Relaxed structures from a DFT study of H on O's site in a stack of monoclinic HfO2(010) between W(110) electrodes

They can include metastable forms and reference structures, such as a clean host or a free molecule. Learned potentials proposed many of the starting structures, and made any amorphous part.

A periodic cell (HHf56O111W75), relaxed in r2SCAN:
243
Lattice="10.59 0 0 -1.6816 10.0883 0 0.0803 -0.7164 30.0287" pbc="T T T"
W 5.774 4.919 0.01
W 6.154 7.592 0.034
W 5.579 2.284 0.097
W 8.54 5.569 0.136
W 0.788 6.2 0.052
W 3.35 6.903 0.111
W 3.234 4.274 0.168
W 4.129 0.503 2.177
W 6.861 1.182 2.162
W 9.568 1.854 2.162
W 1.682 2.516 2.195
W 4.393 3.197 2.248
W 7.112 3.878 2.248
W -0.755 4.529 2.213
W 7.375 6.566 2.229
W -0.508 7.237 2.234
W 2.201 7.917 2.246
W 4.915 8.596 2.192
W 7.647 9.253 2.187
W -0.245 9.926 2.178
W 1.928 5.206 2.26
W 4.685 5.893 2.281
W 8.098 0.179 4.413
W 0.215 0.857 4.434
W 2.916 1.523 4.447
W 5.637 2.185 4.447
W 8.354 2.863 4.43
W 6.16 7.586 4.441
W 8.866 8.252 4.444
W 3.696 9.604 4.437
W 0.466 3.535 4.462
W 3.172 4.209 4.493
W 5.898 4.883 4.465
W 8.615 5.56 4.464
W 0.72 6.24 4.479
W 3.436 6.912 4.473
W 0.97 8.932 4.454
W 4.953 8.605 6.644
W 1.44 -0.151 6.685
W 4.133 0.53 6.68
W 6.876 1.197 6.655
W 9.587 1.853 6.652
W 1.685 2.554 6.741
W 4.399 3.204 6.715
W 7.133 3.883 6.682
W -0.736 4.566 6.715
W 1.936 5.216 6.718
W 4.68 5.903 6.673
W 7.408 6.56 6.684
W -0.51 7.235 6.724
W 2.21 7.926 6.689
W 7.635 9.251 6.671
W 8.476 2.897 8.81
W 3.389 6.925 8.762
W 6.142 7.551 8.835
W 3.712 9.617 8.802
W 8.078 0.17 8.931
W 0.13 0.815 8.871
W 5.683 2.155 8.906
W 3.242 4.282 8.892
W 5.953 4.872 8.87
W 0.881 8.982 8.891
W 2.893 1.55 8.967
W 0.69 6.291 8.982
W 8.844 8.218 8.983
W 0.545 3.558 9.078
W 8.626 5.518 9.062
H 9.259 1.55 9.899
O 2.246 3.154 10.383
O 4.587 4.731 10.57
O 2.726 0.148 10.669
O 5.543 7.444 10.801
O 3.649 9.422 10.806
O 7.889 -0.024 10.908
O 5.871 2.342 11.015
Hf 7.279 8.47 11.436
Hf 7.775 3.444 11.528
Hf 1.972 8.591 11.528
Hf 3.938 2.915 11.604
Hf 1.022 0.65 11.895
Hf 0.09 5.695 11.909
Hf 6.316 0.532 12.095
Hf 5.403 5.902 12.06
O 1.766 6.824 12.519
O 2.608 1.775 12.687
O 7.885 1.829 12.723
O 7.106 6.854 12.721
O 9.183 4.393 12.789
O 8.504 9.471 12.863
O 3.963 4.408 13.046
O 6.569 4.395 13.014
O 0.523 9.356 13.042
O 1.198 4.483 13.102
O 3.139 9.479 13.184
O 0.009 1.814 13.273
O 5.113 1.919 13.292
O -0.833 6.845 13.31
O 5.818 9.386 13.281
O 4.365 6.895 13.425
Hf 8.932 0.699 14.092
Hf 8.081 5.742 14.076
Hf 2.663 5.759 14.059
Hf 3.546 0.715 14.173
Hf 0.077 3.463 14.5
Hf -0.775 8.511 14.525
Hf 5.324 3.537 14.616
Hf 4.481 8.551 14.654
O 8.939 2.429 15.194
O 2.718 7.478 15.232
O 8.098 7.477 15.2
O 3.647 2.444 15.288
O 2.304 -0.181 15.591
O 10.283 -0.163 15.598
O 1.498 4.873 15.604
O 6.788 4.878 15.554
O 9.448 4.875 15.585
O 4.955 -0.144 15.734
O 7.64 -0.136 15.675
O 4.129 4.906 15.679
O 0.993 2.422 15.976
O 6.287 2.417 15.991
O 0.12 7.469 16.013
O 5.433 7.474 16.058
Hf 2.698 3.516 16.731
Hf 8.009 3.483 16.676
Hf 1.851 8.535 16.741
Hf 7.174 8.54 16.698
Hf 0.952 0.715 17.137
Hf 0.119 5.737 17.123
Hf 6.27 0.709 17.174
Hf 5.413 5.76 17.172
O 2.675 1.761 17.808
O 7.995 1.777 17.807
O 1.844 6.802 17.824
O 7.162 6.799 17.799
O 9.282 4.373 18.137
O 8.447 9.419 18.148
O 3.978 4.382 18.203
O 6.631 4.354 18.226
O 0.49 9.41 18.244
O 3.146 9.406 18.219
O 1.331 4.363 18.259
O 5.803 9.405 18.271
O 0.048 1.773 18.614
O 5.342 1.781 18.631
O -0.773 6.795 18.621
O 4.507 6.812 18.647
Hf 3.611 0.735 19.305
Hf 8.904 0.716 19.299
Hf 8.068 5.743 19.285
Hf 2.765 5.774 19.324
Hf 0.055 3.498 19.744
Hf 5.346 3.515 19.744
Hf -0.764 8.519 19.732
Hf 4.524 8.556 19.762
O 3.604 2.475 20.384
O 8.899 2.462 20.372
O 2.795 7.494 20.438
O 8.094 7.476 20.377
O 6.776 4.896 20.736
O 2.345 -0.162 20.756
O 10.279 -0.162 20.83
O 7.626 -0.149 20.76
O 1.485 4.909 20.777
O 4.98 -0.139 20.876
O 4.132 4.89 20.9
O 9.427 4.888 20.867
O 6.251 2.445 21.211
O 0.976 2.454 21.204
O 0.158 7.495 21.227
O 5.46 7.469 21.203
Hf 2.692 3.524 21.913
Hf 7.968 3.512 21.881
Hf 7.177 8.531 21.865
Hf 1.881 8.576 21.917
Hf 0.991 0.699 22.3
Hf 6.236 0.755 22.362
Hf 0.134 5.766 22.352
Hf 5.399 5.781 22.374
O 2.725 1.778 22.939
O 8.003 1.756 22.95
O 7.162 6.827 23.038
O 1.86 6.868 23.077
O 6.588 4.343 23.345
O 5.805 9.345 23.314
O 9.26 4.348 23.398
O 1.325 4.371 23.434
O 8.5 9.335 23.363
O 0.526 9.437 23.427
O 3.166 9.448 23.399
O 3.932 4.433 23.453
O 0.096 1.731 23.767
O -0.719 6.811 23.839
O 5.343 1.855 23.869
O 4.48 6.847 23.853
Hf 8.901 0.618 24.364
Hf 3.579 0.799 24.522
Hf 8.089 5.734 24.453
Hf 2.739 5.795 24.535
Hf -0.016 3.417 24.937
Hf 4.553 8.652 24.91
Hf 5.277 3.583 24.992
Hf -0.66 8.587 25
O 7.368 0.133 25.615
O 9.075 2.164 25.622
O 3.474 2.54 25.64
O 6.68 4.992 25.723
O 2.377 -0.127 25.919
O 4.94 -0.035 25.942
O 1.312 4.945 25.912
O 8.556 7.196 25.857
O 3.08 7.404 25.955
O 10.13 -0.394 26.085
O 9.258 4.632 26.148
O 3.957 4.941 26.228
O 5.832 7.606 26.302
O 0.515 7.569 26.419
O 0.85 2.408 26.513
O 6.14 2.672 26.598
Hf 2.45 3.603 27.084
Hf 1.97 8.887 27.157
Hf -0.196 5.941 27.337
Hf 6.422 0.753 27.381
Hf 9.934 1.243 27.389
Hf 7.496 4.091 27.366
Hf 7.501 8.088 27.355
Hf 4.512 6.581 27.498
O 8.25 -0.262 27.907
O 8.22 2.195 27.919
O 4.008 8.741 27.885
O 8.526 6.077 28.217
O 0.666 4.344 28.341
O 6.021 5.31 28.258
O 4.541 0.884 28.443
O 2.368 2.43 28.773
W 8.185 -0.563 29.941
W 3.026 0.733 29.884
W 8.398 2.239 29.946
W 3.751 8.741 29.89
W 0.344 0.031 29.982
W 0.544 2.745 29.954
W 8.975 7.48 29.972
W 1.048 8.18 29.989
